Relaxed structures: amorphous Ge31Se60Te9

A learned potential made each cell by melting and quenching, and DFT then relaxed it at 0 K.

A cell of the glass, with its volume free (Ge31Se60Te9), relaxed in r2SCAN+rVV10:
100
Lattice="14.4742 0 0 0 14.4742 0 0 0 14.4742" pbc="T T T"
Se 9.311 11.695 0.365
Se 9.84 1.749 0.67
Ge 5.065 8.464 0.678
Se 13.105 8.385 0.803
Ge 9.886 4.096 1.271
Se 12.852 12.209 1.325
Ge 0.02 10.153 1.399
Se 7.344 8.467 1.516
Se 13.338 1.379 1.634
Se 12.03 4.914 1.651
Se 3.127 8.63 2.1
Se 1.643 13.223 2.197
Ge 10.746 11.456 2.304
Se 5.195 13.879 2.711
Se 2.66 2.508 2.813
Ge 13.899 13.903 2.77
Se 8.467 4.737 3.078
Se 4.958 5.462 3.197
Ge 13.111 3.281 3.294
Ge 12.912 8.172 3.281
Ge 3.037 0.223 3.368
Se 9.944 13.388 3.469
Se 1.071 5.579 3.623
Se 10.745 9.577 3.617
Ge 3.106 6.877 3.706
Se 0.309 9.814 3.681
Se 10.941 2.222 4.147
Ge 4.194 3.485 4.348
Te 7.27 11.364 4.616
Ge 9.9 4.207 4.903
Se 4.926 10.471 4.898
Ge 5.499 0.073 4.963
Se 6.195 2.363 4.963
Se 11.533 5.933 5.14
Te 7.169 7.101 5.081
Se 13.602 13.514 5.095
Ge 11.242 13.395 5.457
Se 3.245 14.396 5.72
Ge 1.13 4.805 5.902
Se 3.014 7.72 5.929
Ge 5.25 8.472 6.137
Se 7.101 13.326 6.22
Se 13.96 3.169 6.549
Se 3.25 3.926 6.5
Se 10.895 11.345 6.685
Te 10.437 1.02 6.788
Se 8.482 4.021 6.854
Te 8.864 8.243 6.942
Ge 12.746 5.179 7.031
Se 0.166 6.62 7.159
Se 0.646 10.379 7.399
Ge 9.301 5.902 8.083
Se 5.742 8.598 8.481
Se 4.21 11.942 8.46
Ge 10.485 12.297 8.814
Se 1.389 14.346 8.883
Se 9.383 14.309 8.915
Se 11.429 5.281 9.014
Ge 2.505 10.36 8.966
Se 3.545 8.245 9.287
Ge 13.905 10.403 9.403
Se 12.842 12.645 9.471
Ge 2.215 4.022 9.562
Se 12.825 1.711 9.744
Te 6.121 3.935 9.67
Se 12.281 8.681 9.66
Ge 3.463 13.693 9.848
Se 5.056 1.014 9.885
Se 0.236 5.418 10.358
Te 7.874 6.014 10.363
Se 9.278 11.012 10.393
Ge 0.353 0.882 10.744
Se 4.119 5.149 10.777
Se 1.191 10.504 10.968
Se 9.37 2.686 11.367
Ge 10.995 9.744 11.409
Se 1.851 2.472 11.689
Ge 11.6 1.769 11.773
Ge 12.748 12.856 11.927
Ge 10.055 5.094 11.973
Ge 5.168 0.451 12.24
Se 3.606 13.128 12.152
Ge 0.205 4.182 12.328
Se 6.633 10.193 12.563
Se 10.884 14.109 12.56
Se 0.197 13.962 12.657
Se 12.659 10.698 12.822
Se 7.371 14.218 12.836
Te 2.551 7.247 12.874
Se 9.873 8.218 12.856
Se 12.665 3.26 13.297
Ge 8.166 1.885 13.47
Se 4.929 6.69 13.569
Se 4.384 1.805 13.959
Te 6.307 3.602 13.97
Se 4.759 10.52 13.969
Se 8.693 5.336 14.068
Ge 8.317 9.654 14.154
Te 1.106 5.49 14.371
Se 1.528 10.908 14.37

A cell of the glass, with its volume free (Ge31Se60Te9), relaxed in r2SCAN+rVV10:
100
Lattice="14.6324 0 0 0 14.6324 0 0 0 14.6324" pbc="T T T"
Ge 9.569 0.991 0.041
Se 7.395 1.936 0.303
Se 2.073 12.837 0.392
Ge 11.549 6.231 0.639
Ge 5.188 6.727 0.651
Se 9.913 7.942 0.723
Se 9.483 13.466 0.948
Ge 10.937 2.779 1.054
Se 2.063 8.41 1.215
Se 13.412 14.237 1.189
Se 1.62 4.34 1.267
Ge 13.253 1.99 1.395
Ge 0.614 6.526 1.513
Se 5.81 8.802 1.587
Ge 3.958 13.442 1.736
Te 13.678 10.569 1.864
Ge 11.45 13.528 2.32
Se 4.541 5.562 2.627
Se 3.395 0.9 2.724
Se 11.755 5.633 2.933
Te 9.8 4.016 3.029
Se 11.579 11.265 3.061
Se 8.118 10.953 3.161
Se 4.118 11.672 3.308
Se 14.077 2.747 3.479
Ge 8.578 8.439 3.526
Ge 1.62 8.7 3.538
Ge 5.194 7.653 3.597
Se 0.134 6.846 3.815
Se 0.667 10.836 3.826
Se 6.854 14.261 3.893
Se 10.87 0.332 4.141
Ge 6.307 11.961 4.204
Ge 4.88 0.755 4.582
Ge 12.976 1.164 4.842
Se 10.6 8.434 5.031
Se 3.507 8.655 4.959
Se 5.862 2.869 5.121
Se 6.921 7.561 5.16
Se 2.118 3.031 5.3
Te 14.627 13.965 5.619
Ge 1.78 1.014 6.487
Se 5.891 11.351 6.498
Se 3.829 14.413 6.542
Ge 4.106 3.515 6.563
Se 12.342 2.562 6.654
Se 9.841 11.881 6.664
Ge 9.983 9.508 6.98
Se 4.012 5.824 7.114
Se 7.294 0.105 7.509
Te 14.338 5.712 7.561
Ge 7.731 12.374 7.572
Se 8.126 8.337 8.032
Te 9.448 1.142 8.264
Ge 13.434 1.567 8.51
Se 10.34 5.3 8.591
Se 2.684 8.483 8.648
Se 1.155 1.781 8.686
Se 11.619 9.071 8.68
Se 4.419 2.647 8.771
Se 12.597 13.947 8.991
Ge 4.047 4.949 9.327
Ge 12.591 5.07 9.349
Ge 1.062 6.932 9.43
Ge 9.982 7.525 9.367
Se 14.529 10.943 9.523
Se 3.827 11.839 9.776
Se 7.426 12.237 9.903
Ge 0.424 13.352 9.948
Ge 2.059 10.269 10.116
Se 12.551 2.835 10.27
Se 5.858 6.074 10.349
Se 2.098 5.15 10.68
Te 7.601 9.792 10.696
Ge 8.801 1.374 10.766
Se 14.056 8.018 10.806
Se 10.798 11.775 11.152
Se 8.273 3.581 11.444
Se 3.149 13.413 11.372
Ge 12.097 13.724 11.408
Se 6.875 0.231 11.522
Se 13.201 5.925 11.481
Se 9.461 7.132 11.675
Se 14.197 13.735 12.34
Se 10.688 1.027 12.363
Ge 5.272 5.4 12.536
Se 1.913 9.776 12.451
Se 4.514 3.124 12.634
Ge 6.713 2.293 12.696
Te 12.076 10.265 12.779
Se 4.155 10.067 13.102
Ge 9.845 8.961 13.211
Te 7.762 10.503 13.395
Se 3.575 6.694 13.528
Ge 3.808 12.371 13.471
Se 10.885 4.39 13.92
Se 7.023 5.782 14.073
Te 0.23 3.04 14.251
Se 13.616 7.123 14.518
Se 5.606 13.436 14.626

A cell of the glass, with its volume free (Ge31Se60Te9), relaxed in r2SCAN+rVV10:
100
Lattice="14.6353 0 0 0 14.6353 0 0 0 14.6353" pbc="T T T"
Se 4.705 9.265 0.035
Se 8.407 3.381 0.132
Se 12.514 11.847 0.144
Te 12.905 1.065 0.381
Se 13.156 7.542 0.382
Te 5.254 2.126 0.743
Se 1.022 10.498 1.132
Se 9.413 14.325 1.093
Se 2.072 3.023 1.293
Ge 1.529 0.682 1.48
Se 2.096 6.705 1.472
Se 9.424 6.46 1.686
Ge 10.856 12.495 1.678
Se 3.328 13.813 1.757
Se 12.654 3.968 1.9
Ge 8.337 4.418 2.285
Se 9.511 10.661 2.426
Ge 1.473 8.71 2.548
Ge 0.165 3.253 2.721
Te 5.932 5.014 3.092
Se 0.065 0.962 3.368
Se 3.4 10.205 3.463
Se 12.233 12.978 3.531
Se 6.521 12.872 3.596
Se 9.499 2.922 3.699
Ge 11.524 4.155 3.985
Ge 8.682 12.022 4.178
Se 0.78 4.902 4.315
Se 0.065 8.838 4.432
Se 11.295 6.447 4.525
Te 10.258 14.017 4.769
Se 4.933 1.544 4.978
Se 5.041 9.535 5.064
Ge 1.663 10.462 5.212
Se 1.203 12.766 5.225
Ge 5.782 3.737 5.356
Ge 5.986 11.723 5.576
Se 12.347 2.864 5.801
Ge 14.403 3.987 6.238
Se 8.103 10.815 6.163
Se 7.838 3.874 6.516
Se 7.984 0.277 6.785
Se 1.346 2.313 6.756
Se 4.453 5.179 6.751
Ge 11.847 6.421 6.828
Ge 5.6 0.553 7.06
Se 7.334 7.618 7.078
Se 4.692 12.924 7.171
Se 13.167 14.091 7.216
Se 2.526 9.758 7.296
Se 11.214 8.665 7.367
Se 14.115 6.028 7.466
Ge 0.521 12.884 7.547
Ge 6.599 5.467 7.739
Se 10.329 5.258 8.244
Ge 9.373 7.45 8.278
Te 0.234 10.375 8.264
Se 10.144 12.102 8.577
Ge 8.811 14.09 8.879
Ge 1.492 1.564 9.016
Se 5.278 1.97 8.994
Se 2.158 13.892 8.964
Ge 11.871 13.614 9.163
Se 10.577 0.935 9.52
Se 2.105 5.164 9.672
Ge 3.239 2.918 10.051
Se 6.844 4.928 10.061
Se 13.097 3.575 10.203
Se 9.134 8.265 10.454
Te 5.027 8.468 10.573
Te 13.279 7.261 10.665
Te 6.944 13.964 10.736
Te 14.252 1.399 10.784
Ge 0.114 5.106 11.006
Ge 7.156 7.068 11.046
Se 13.291 12.925 10.973
Se 6.242 10.609 11.181
Se 12.745 10.664 11.224
Se 3.653 0.122 12.301
Se 7.941 1.025 12.316
Se 9.369 12.216 12.345
Ge 3.095 2.547 12.556
Se 1.408 8.296 12.552
Se 10.879 5.212 12.717
Se 2.826 11.669 12.653
Se 11.56 1.183 12.9
Ge 11.972 7.3 12.972
Ge 11.23 10.962 13.03
Se 5.266 3.464 13.233
Ge 5.091 11.137 13.214
Se 0.579 4.588 13.307
Se 7.159 6.835 13.398
Ge 9.694 14.36 13.359
Se 10.235 8.86 13.502
Ge 2.497 9.778 14.004
Ge 9.044 5.564 14.131
Ge 0.593 6.802 14.186
Se 0.361 14.308 14.328
Se 6.287 12.808 14.37
Ge 4.586 14.474 14.428

A cell of the glass, with its volume free (Ge31Se60Te9), relaxed in r2SCAN+rVV10:
100
Lattice="14.7009 0 0 0 14.7009 0 0 0 14.7009" pbc="T T T"
Te 10.32 3.713 0.139
Se 5.182 14.368 0.139
Ge 0.894 1.662 0.295
Ge 14.094 4.297 0.427
Se 6.443 6.904 0.474
Ge 1.022 12.467 0.543
Ge 4.397 1.765 0.968
Se 9.853 9.337 1.063
Se 3.124 11.693 1.177
Se 13.589 2.208 1.445
Se 8.415 0.94 1.482
Ge 8.675 11.414 1.53
Te 1.133 5.739 1.755
Ge 10.439 14.473 1.902
Se 2.369 1.717 2.127
Se 0.037 9.493 2.078
Se 6.49 10.841 2.226
Se 5.838 3.081 2.328
Se 14.278 13.012 2.381
Se 9.526 4.487 2.479
Ge 2.659 9.713 2.621
Se 10.034 12.478 3.114
Ge 14.498 7.392 3.196
Ge 9.303 2.258 3.264
Se 12.194 6.909 3.341
Se 11.34 1.089 3.662
Se 4.876 14.257 3.789
Ge 0.015 11.181 3.858
Ge 5.861 1.689 4.24
Se 9.242 9.298 4.182
Se 12.774 4.918 4.433
Ge 7.102 10.309 4.48
Se 2.103 10.926 4.8
Se 5.432 8.76 5.121
Se 12.716 11.25 5.121
Se 7.983 2.016 5.221
Se 0.591 7.753 5.405
Se 1.251 0.13 5.477
Te 1.877 4.164 5.584
Ge 3.611 0.12 5.722
Te 8.409 5.71 5.673
Se 7.33 12.317 5.745
Ge 14.487 5.612 6.06
Se 4.556 2.256 6.159
Ge 9.393 8.065 6.217
Te 10.422 4.214 6.725
Ge 0.927 2.092 6.784
Se 13.264 2.356 6.876
Se 11.623 7.786 6.973
Ge 12.544 9.98 7.177
Ge 6.064 8.731 7.425
Se 3.74 13.32 7.534
Ge 5.902 12.364 7.648
Se 8.268 9.42 7.783
Se 11.055 11.673 8.037
Se 5.47 6.547 8.103
Se 14.587 9.854 8.395
Se 10.341 0.696 8.464
Te 13.877 5.52 8.601
Se 4.989 10.408 8.704
Se 2.104 2.14 8.812
Ge 12.6 1.203 8.918
Se 7.133 2.716 8.88
Ge 9.527 2.909 8.859
Se 7.663 13.478 8.877
Se 13.947 13.94 8.92
Ge 0.237 7.701 9.47
Se 8.941 6.485 9.562
Se 2.628 7.722 9.606
Ge 6.85 0.666 10.083
Ge 6.638 6.607 10.183
Te 1.068 0.268 10.313
Ge 10.728 10.95 10.289
Se 11.827 8.891 10.638
Se 4.623 0.301 10.83
Te 10.856 3.934 10.901
Se 12.855 2.259 11.013
Se 8.573 10.304 11.042
Ge 9.637 8.151 11.16
Se 5.902 8.473 11.52
Se 11.405 12.884 11.489
Se 6.001 4.891 11.66
Se 14.541 7.531 11.845
Ge 2.12 8.215 11.876
Te 2.058 10.84 11.992
Se 7.884 0.938 12.219
Ge 5.596 0.964 12.9
Ge 5.369 6.721 13.102
Se 9.286 6.988 13.125
Se 0.973 3.5 13.495
Se 4.433 2.93 13.601
Se 3.061 6.908 13.619
Se 0.073 10.98 13.562
Ge 10.7 12.397 13.686
Se 0.968 14.361 13.754
Ge 7.796 8.721 14.04
Se 11.433 10.16 14.191
Se 8.375 12.547 14.192
Se 12.12 5.418 14.367
Se 11.822 14.24 14.686

A cell of the glass, with its volume free (Ge31Se60Te9), relaxed in r2SCAN+rVV10:
100
Lattice="14.5426 0 0 0 14.5426 0 0 0 14.5426" pbc="T T T"
Se 0.976 8.274 0.033
Se 3.508 5.331 0.15
Se 13.028 2.09 0.22
Se 4.346 9.476 0.302
Te 6.7 2.566 0.64
Se 7.527 11.406 0.683
Te 9.543 2.474 0.821
Ge 9.955 7.508 0.827
Se 11.07 9.618 0.792
Se 0.65 13.204 0.93
Se 4.349 13.357 0.98
Se 2.365 2.204 1.159
Ge 6.415 14.484 1.205
Ge 2.593 8.846 1.78
Ge 2.434 14.511 1.848
Ge 0.133 2.672 1.864
Se 0.115 5.001 2.093
Te 9.837 0.043 2.25
Se 13.117 7.921 2.705
Se 9.226 6.863 2.982
Se 2.882 6.899 3.051
Se 6.201 9.142 3.103
Se 2.053 10.69 3.174
Se 7.555 14.417 3.303
Se 13.79 1.498 3.724
Se 9.292 10.894 3.746
Te 12.814 11.821 3.85
Ge 11.395 6.851 3.958
Se 2.613 14.113 4.173
Ge 4.739 7.689 4.285
Se 5.951 5.602 4.395
Se 12.114 4.666 4.486
Se 8.722 3.08 4.565
Ge 13.119 9.345 4.64
Ge 7.284 10.354 4.902
Ge 1.13 1.176 5.135
Se 2.031 3.415 5.176
Ge 10.684 11.938 5.35
Se 5.43 1.366 5.41
Ge 2.222 9.989 5.5
Se 5.948 12.101 5.813
Se 11.36 8.279 5.856
Ge 10.29 4.256 5.951
Se 9.925 14.105 5.979
Se 0.315 8.729 6.121
Ge 7.136 2.801 6.251
Se 4.073 8.672 6.285
Ge 3.941 2.916 6.416
Se 5.558 4.818 6.573
Se 8.884 6.043 6.649
Ge 14.498 12.527 6.847
Se 7.81 9.227 6.927
Se 2.4 11.871 6.856
Se 0.516 0.417 7.239
Se 11.073 11.046 7.54
Se 11.207 3.036 7.703
Ge 6.642 11.077 7.861
Se 2.504 5.999 8.117
Ge 9.974 13.061 8.134
Ge 14.503 5.93 8.15
Se 7.581 2.162 8.449
Se 14.475 3.467 8.649
Se 3.807 2.361 8.695
Ge 2.133 3.974 9.203
Se 5.182 9.767 9.218
Se 7.873 12.614 9.21
Ge 9.438 3.492 9.261
Te 8.989 6.086 9.25
Se 14.513 12.114 9.35
Se 3.904 13.435 9.544
Se 11.045 14.498 9.689
Te 13.322 8.978 9.997
Ge 4.122 11.335 10.646
Ge 12.889 13.242 10.567
Te 14.388 6.605 10.895
Te 12.307 4.563 11.129
Se 7.337 0.815 11.405
Se 9.905 2.811 11.4
Se 3.615 7.428 11.399
Ge 5.25 14.086 11.415
Se 1.987 3.956 11.59
Se 2.045 10.63 11.621
Se 6.003 4.565 11.71
Se 14.213 0.305 11.778
Te 10.598 6.532 11.948
Se 9.571 11.222 11.926
Ge 11.899 11.741 12.252
Ge 3.81 5.267 12.392
Se 13.255 9.805 12.436
Se 5.619 11.952 12.371
Se 3.931 1.193 12.555
Ge 5.97 2.36 12.556
Ge 2.852 8.912 13.079
Se 8.091 8.053 13.98
Ge 9.176 10.183 14.025
Ge 13.702 14.438 14.044
Se 7.753 13.465 14.055
Ge 0.999 5.553 14.312
Se 11.866 12.951 14.307
Se 11.175 5.755 14.387

A cell of the glass, with its volume free (Ge31Se60Te9), relaxed in r2SCAN+rVV10:
100
Lattice="14.6275 0 0 0 14.6275 0 0 0 14.6275" pbc="T T T"
Ge 10.434 1.188 0.088
Te 0.387 0.831 0.164
Ge 5.899 10.884 0.407
Te 0.009 5.591 0.497
Se 6.421 4.719 0.588
Se 8.126 11.546 0.764
Ge 2.797 1.332 0.952
Se 11.911 2.865 0.989
Ge 9.374 9.584 1.164
Ge 7.385 2.711 1.38
Se 10.52 13.837 1.426
Se 1.532 9.341 1.476
Ge 3.872 8.915 1.638
Se 8.243 7.625 1.841
Se 2.916 3.514 1.908
Se 3.495 13.887 1.949
Te 14.175 12.747 2.403
Se 4.967 10.791 2.59
Se 6.141 1.302 2.813
Se 9.069 3.429 2.898
Se 14.26 6.283 2.917
Se 3.765 6.893 2.894
Se 10.676 10.001 3.105
Ge 12.099 14.305 3.093
Ge 1.522 7.694 3.195
Te 12.46 2.209 3.37
Ge 1.765 13.839 3.493
Ge 9.304 8.215 3.891
Se 1.248 1.375 4.276
Ge 7.494 2.454 4.368
Se 10.653 6.449 4.669
Ge 14.469 11.803 4.919
Se 2.209 12.022 4.977
Se 13.699 9.576 5.15
Se 11.358 13.196 5.068
Se 7.434 8.757 5.23
Se 6.361 4.253 5.367
Te 1.32 8.548 5.669
Se 8.253 0.749 5.852
Se 4.812 0.532 6.034
Se 13.399 13.477 6.228
Ge 2.557 1.253 6.286
Ge 5.187 2.768 6.796
Te 5.292 11.234 6.776
Se 2.922 3.494 6.973
Se 10.055 3.786 6.975
Ge 10.744 7.053 6.969
Se 10.832 9.443 7.164
Ge 8.452 9.639 7.183
Se 13.722 2.375 7.261
Se 7.667 11.849 7.501
Se 12.842 6.051 7.562
Ge 8.6 2.041 7.816
Se 1.524 14.358 7.757
Se 3.148 6.983 7.948
Se 8.817 6.209 8.133
Ge 12.127 3.853 8.186
Se 6.531 2.735 8.778
Se 2.135 11.235 8.886
Se 7.744 8.222 8.986
Ge 0.014 1.073 9.098
Se 9.907 0.638 9.191
Ge 4.465 11.531 9.233
Se 14.268 8.624 9.292
Te 4.939 6.274 9.704
Ge 1.541 7.272 9.685
Se 13.128 14.074 9.849
Se 5.276 13.645 10.008
Te 10.002 11.364 10.148
Se 1.007 5.029 10.302
Se 3.711 2.379 10.528
Se 12.295 3.637 10.529
Ge 1.015 10.074 10.66
Se 5.641 10.13 10.793
Ge 3.286 4.657 10.95
Ge 1.536 1.54 11.047
Ge 10.475 2.152 10.956
Se 10.72 7.24 10.978
Se 8.566 3.533 11.192
Ge 8.832 9.137 11.293
Se 2.494 8.423 11.532
Ge 6.343 12.253 11.622
Se 1.921 13.956 11.638
Ge 9.085 5.682 12.04
Se 7.017 6.631 12.031
Se 8.677 12.559 11.98
Ge 14.152 13.554 12.146
Se 14.326 11.089 12.272
Se 11.388 0.637 12.595
Te 0.333 2.861 12.983
Se 3.381 5.512 13.198
Ge 11.495 7.38 13.304
Se 13.848 7.502 13.648
Se 5.132 12.678 13.663
Se 10.649 9.586 13.781
Se 4.426 1.611 13.877
Se 10.336 5.48 14.088
Se 8.168 1.466 14.159
Se 5.161 8.741 14.274
Ge 4.306 3.862 14.617
